Relaxed crystal structures

GaTe (R-3m), relaxed in r2SCAN+rVV10:
{"group": "R-3m", "cell": {"a": 4.083, "c": 25.264}, "sites": [["Ga", "6c", 0, 0, 0.0478], ["Te", "6c", 0, 0, 0.2361]]}

SrGa2Te4 (P4/nbm), relaxed in r2SCAN+rVV10:
{"group": "P4/nbm", "origin": 2, "cell": {"a": 8.249, "c": 6.704}, "sites": [["Sr", "2a", 0.25, 0.25, 0], ["Ga", "2c", 0.75, 0.25, 0], ["Ga", "2d", 0.75, 0.25, 0.5], ["Te", "8m", 0.0753, 0.9247, 0.2496]]}

LaGa3Te6 (C2/c), relaxed in r2SCAN+rVV10:
{"group": "C2/c", "cell": {"a": 10.479, "b": 8.097, "c": 20.133, "beta": 130.23}, "sites": [["La", "4e", 0, -0.01, 0.25], ["Ga", "4e", 0, 0.5063, 0.25], ["Ga", "8f", -0.0166, 0.5085, 0.0767], ["Te", "8f", 0.1836, 0.6736, 0.0647], ["Te", "8f", 0.1879, 0.6774, 0.3933], ["Te", "8f", 0.1678, 0.6809, 0.7208]]}
